Relaxed structures from a DFT study of MoO2(NH)Cl adsorbed on Mo/N-terminated β-Mo2N(001)

They can include metastable forms and reference structures, such as a clean host or a free molecule. Learned potentials proposed many of the starting structures, and made any amorphous part.

A slab (ClHMo73N37O2), relaxed in rev-vdW-DF2 with the first 72 atoms held:
114
Lattice="12.0037 0 0 -3.0009 9.0027 0 0 0 25" pbc="T T F"
Mo 1.511 1.5 6
Mo 7.512 1.5 6
Mo -1.49 4.501 6
Mo 4.511 4.501 6
Mo 1.51 7.502 6
Mo 7.512 7.502 6
N 0.01 0 6.094
N 6.012 0 6.094
N 3.011 3.001 6.094
N 9.013 3.001 6.094
N 0.01 6.002 6.094
N 6.012 6.002 6.094
Mo 4.511 1.5 6.189
Mo 10.513 1.5 6.189
Mo 1.511 4.501 6.189
Mo 7.512 4.501 6.189
Mo -1.49 7.502 6.189
Mo 4.511 7.502 6.189
Mo 3.011 0 7.997
Mo 9.013 0 7.997
Mo 0.01 3.001 7.997
Mo 6.012 3.001 7.997
Mo 3.011 6.002 7.997
Mo 9.013 6.002 7.997
N 1.511 1.5 8.091
N 7.512 1.5 8.091
N -1.49 4.501 8.091
N 4.511 4.501 8.091
N 1.51 7.502 8.091
N 7.512 7.502 8.091
Mo 0.01 0 8.185
Mo 6.012 0 8.185
Mo 3.011 3.001 8.185
Mo 9.013 3.001 8.185
Mo 0.01 6.002 8.185
Mo 6.012 6.002 8.185
Mo 4.511 1.5 9.993
Mo 10.513 1.5 9.993
Mo 1.511 4.501 9.993
Mo 7.512 4.501 9.993
Mo -1.49 7.502 9.993
Mo 4.511 7.502 9.993
N 3.011 0 10.088
N 9.013 0 10.088
N 0.01 3.001 10.088
N 6.012 3.001 10.088
N 3.011 6.002 10.088
N 9.013 6.002 10.088
Mo 1.511 1.5 10.182
Mo 7.512 1.5 10.182
Mo -1.49 4.501 10.182
Mo 4.511 4.501 10.182
Mo 1.51 7.502 10.182
Mo 7.512 7.502 10.182
Mo 0.01 0 11.99
Mo 6.012 0 11.99
Mo 3.011 3.001 11.99
Mo 9.013 3.001 11.99
Mo 0.01 6.002 11.99
Mo 6.012 6.002 11.99
N 4.511 1.5 12.084
N 10.513 1.5 12.084
N 1.511 4.501 12.084
N 7.512 4.501 12.084
N -1.49 7.502 12.084
N 4.511 7.502 12.084
Mo 3.011 0 12.178
Mo 9.013 0 12.178
Mo 0.01 3.001 12.178
Mo 6.012 3.001 12.178
Mo 3.011 6.002 12.178
Mo 9.013 6.002 12.178
N 3.015 3.003 14.046
N 0.027 5.994 14.041
N 5.994 6.009 14.041
N -2.987 8.999 14.04
N 3.001 8.997 14.041
Mo 1.496 1.493 14.11
Mo 7.508 1.51 14.069
N 9.008 3.002 14.051
Mo -1.494 4.49 14.094
Mo 7.527 7.508 14.111
Mo 4.501 4.504 14.161
Mo 1.515 7.497 14.16
Mo 4.472 7.47 14.245
Mo 4.51 1.502 14.254
Mo 10.511 1.498 14.27
Mo 1.543 4.524 14.254
Mo 7.524 4.512 14.253
Mo -1.499 7.496 14.256
Mo 3.021 0.011 15.96
Mo 3.06 3.007 16.041
Mo 6.009 2.998 15.959
Mo 0.012 6.046 16.029
Mo 3.017 6.007 15.966
Mo 6.02 5.957 16.029
Mo 9.015 5.999 15.951
Mo 2.961 8.989 16.037
Mo 9.026 0.029 16.067
Mo 0.002 2.981 16.055
Mo 11.957 0.056 16.22
N 1.571 1.491 16.206
N 7.44 1.511 16.178
Mo 9.088 2.958 16.236
N -1.474 4.548 16.194
N 7.52 7.434 16.227
N 4.509 4.514 16.354
N 1.512 7.492 16.355
O 9.071 0.06 18.043
Mo 10.375 1.369 18.021
O 11.899 0.173 18.132
N 9.186 2.938 18.193
Cl 0.197 3.142 18.498
H 8.98 3.648 18.902

A slab (ClHMo73N37O2), relaxed in rev-vdW-DF2 with the first 72 atoms held:
114
Lattice="12.0037 0 0 -3.0009 9.0027 0 0 0 25" pbc="T T F"
Mo 1.511 1.5 6
Mo 7.512 1.5 6
Mo -1.49 4.501 6
Mo 4.511 4.501 6
Mo 1.51 7.502 6
Mo 7.512 7.502 6
N 0.01 0 6.094
N 6.012 0 6.094
N 3.011 3.001 6.094
N 9.013 3.001 6.094
N 0.01 6.002 6.094
N 6.012 6.002 6.094
Mo 4.511 1.5 6.188
Mo 10.513 1.5 6.188
Mo 1.511 4.501 6.188
Mo 7.512 4.501 6.188
Mo -1.49 7.502 6.188
Mo 4.511 7.502 6.188
Mo 3.011 0 7.997
Mo 9.013 0 7.997
Mo 0.01 3.001 7.997
Mo 6.012 3.001 7.997
Mo 3.011 6.002 7.997
Mo 9.013 6.002 7.997
N 1.511 1.5 8.091
N 7.512 1.5 8.091
N -1.49 4.501 8.091
N 4.511 4.501 8.091
N 1.51 7.502 8.091
N 7.512 7.502 8.091
Mo 0.01 0 8.185
Mo 6.012 0 8.185
Mo 3.011 3.001 8.185
Mo 9.013 3.001 8.185
Mo 0.01 6.002 8.185
Mo 6.012 6.002 8.185
Mo 4.511 1.5 9.993
Mo 10.513 1.5 9.993
Mo 1.511 4.501 9.993
Mo 7.512 4.501 9.993
Mo -1.49 7.502 9.993
Mo 4.511 7.502 9.993
N 3.011 0 10.088
N 9.013 0 10.088
N 0.01 3.001 10.088
N 6.012 3.001 10.088
N 3.011 6.002 10.088
N 9.013 6.002 10.088
Mo 1.511 1.5 10.182
Mo 7.512 1.5 10.182
Mo -1.49 4.501 10.182
Mo 4.511 4.501 10.182
Mo 1.51 7.502 10.182
Mo 7.512 7.502 10.182
Mo 0.01 0 11.99
Mo 6.012 0 11.99
Mo 3.011 3.001 11.99
Mo 9.013 3.001 11.99
Mo 0.01 6.002 11.99
Mo 6.012 6.002 11.99
N 4.511 1.5 12.084
N 10.513 1.5 12.084
N 1.511 4.501 12.084
N 7.512 4.501 12.084
N -1.49 7.502 12.084
N 4.511 7.502 12.084
Mo 3.011 0 12.178
Mo 9.013 0 12.178
Mo 0.01 3.001 12.178
Mo 6.012 3.001 12.178
Mo 3.011 6.002 12.178
Mo 9.013 6.002 12.178
N 3.004 3.007 14.03
N 9.017 3 14.05
N -0.006 6.011 14.045
N 6.028 5.989 14.05
N 3.013 8.997 14.023
N 0.012 0.002 14.055
Mo 1.523 1.522 14.121
Mo 7.501 1.491 14.099
Mo 4.495 4.485 14.111
Mo 1.533 7.501 14.088
Mo -1.5 4.507 14.161
Mo 7.525 7.495 14.164
Mo 4.529 1.495 14.257
Mo 10.522 1.51 14.262
Mo 1.513 4.529 14.255
Mo 7.54 4.519 14.256
Mo -1.523 7.486 14.255
Mo 4.499 7.47 14.255
Mo 9.027 0.004 15.957
Mo -0.01 3.002 15.97
Mo 9.054 3.018 16.045
Mo -0.009 5.981 16.036
Mo 3.012 5.998 15.959
Mo 6.016 6.045 16.037
Mo 9.01 6.006 15.973
Mo 8.962 8.993 16.048
Mo 3.054 2.965 16.111
Mo 5.96 0.032 16.155
Mo 3.031 0.055 16.194
N 1.435 1.528 16.224
N 7.589 1.482 16.21
Mo 5.967 2.964 16.166
N 4.515 4.559 16.222
N 1.515 7.436 16.216
N -1.503 4.522 16.361
N 7.517 7.491 16.367
Mo 4.626 1.405 18.02
O 5.952 0.092 18.107
O 5.848 2.899 18.094
N 3.086 0.192 18.172
Cl 2.862 3.213 18.546
H 2.311 0.012 18.816

A slab (ClHMo73N37O2), relaxed in rev-vdW-DF2 with the first 72 atoms held:
114
Lattice="12.0037 0 0 -3.0009 9.0027 0 0 0 25" pbc="T T F"
Mo 1.511 1.5 6
Mo 7.512 1.5 6
Mo -1.49 4.501 6
Mo 4.511 4.501 6
Mo 1.51 7.502 6
Mo 7.512 7.502 6
N 0.01 0 6.094
N 6.012 0 6.094
N 3.011 3.001 6.094
N 9.013 3.001 6.094
N 0.01 6.002 6.094
N 6.012 6.002 6.094
Mo 4.511 1.5 6.188
Mo 10.513 1.5 6.188
Mo 1.511 4.501 6.188
Mo 7.512 4.501 6.188
Mo -1.49 7.502 6.188
Mo 4.511 7.502 6.188
Mo 3.011 0 7.997
Mo 9.013 0 7.997
Mo 0.01 3.001 7.997
Mo 6.012 3.001 7.997
Mo 3.011 6.002 7.997
Mo 9.013 6.002 7.997
N 1.511 1.5 8.091
N 7.512 1.5 8.091
N -1.49 4.501 8.091
N 4.511 4.501 8.091
N 1.51 7.502 8.091
N 7.512 7.502 8.091
Mo 0.01 0 8.185
Mo 6.012 0 8.185
Mo 3.011 3.001 8.185
Mo 9.013 3.001 8.185
Mo 0.01 6.002 8.185
Mo 6.012 6.002 8.185
Mo 4.511 1.5 9.993
Mo 10.513 1.5 9.993
Mo 1.511 4.501 9.993
Mo 7.512 4.501 9.993
Mo -1.49 7.502 9.993
Mo 4.511 7.502 9.993
N 3.011 0 10.088
N 9.013 0 10.088
N 0.01 3.001 10.088
N 6.012 3.001 10.088
N 3.011 6.002 10.088
N 9.013 6.002 10.088
Mo 1.511 1.5 10.182
Mo 7.512 1.5 10.182
Mo -1.49 4.501 10.182
Mo 4.511 4.501 10.182
Mo 1.51 7.502 10.182
Mo 7.512 7.502 10.182
Mo 0.01 0 11.99
Mo 6.012 0 11.99
Mo 3.011 3.001 11.99
Mo 9.013 3.001 11.99
Mo 0.01 6.002 11.99
Mo 6.012 6.002 11.99
N 4.511 1.5 12.084
N 10.513 1.5 12.084
N 1.511 4.501 12.084
N 7.512 4.501 12.084
N -1.49 7.502 12.084
N 4.511 7.502 12.084
Mo 3.011 0 12.178
Mo 9.013 0 12.178
Mo 0.01 3.001 12.178
Mo 6.012 3.001 12.178
Mo 3.011 6.002 12.178
Mo 9.013 6.002 12.178
N 11.997 0.008 14.04
N 3.016 2.998 14.043
N 9.011 2.998 14.045
N 0.007 6.008 14.043
N 6.02 6.004 14.043
N 3.03 8.997 14.039
Mo 1.516 1.516 14.105
Mo -1.474 4.508 14.101
Mo 4.516 4.483 14.084
Mo 1.49 7.507 14.092
Mo 7.524 1.496 14.159
Mo 4.55 7.531 14.245
Mo 7.507 7.507 14.159
Mo 4.497 1.491 14.256
Mo 10.487 1.482 14.254
Mo 1.507 4.497 14.278
Mo 7.509 4.493 14.253
Mo -1.479 7.513 14.259
Mo 3.006 0.003 15.954
Mo 6.013 0.042 16.028
Mo 0.012 3.016 16.047
Mo 6.023 3.001 15.961
Mo 8.965 2.991 16.04
Mo 6.06 6.014 16.038
Mo 8.999 5.987 15.957
Mo 6.005 8.991 15.966
Mo 9.015 8.96 16.029
Mo 3.01 5.988 16.096
N 1.499 1.457 16.207
Mo 2.93 3.058 16.229
N 4.589 4.475 16.193
N 10.457 4.511 16.195
Mo 0.085 5.938 16.229
N 1.498 7.574 16.211
N 7.521 1.484 16.356
N 7.514 7.511 16.354
Mo 1.626 4.618 18.028
O 2.829 3.083 18.141
O 0.103 5.829 18.143
N 2.978 5.949 18.077
Cl -0.158 2.852 18.489
H 3.502 6.419 18.82
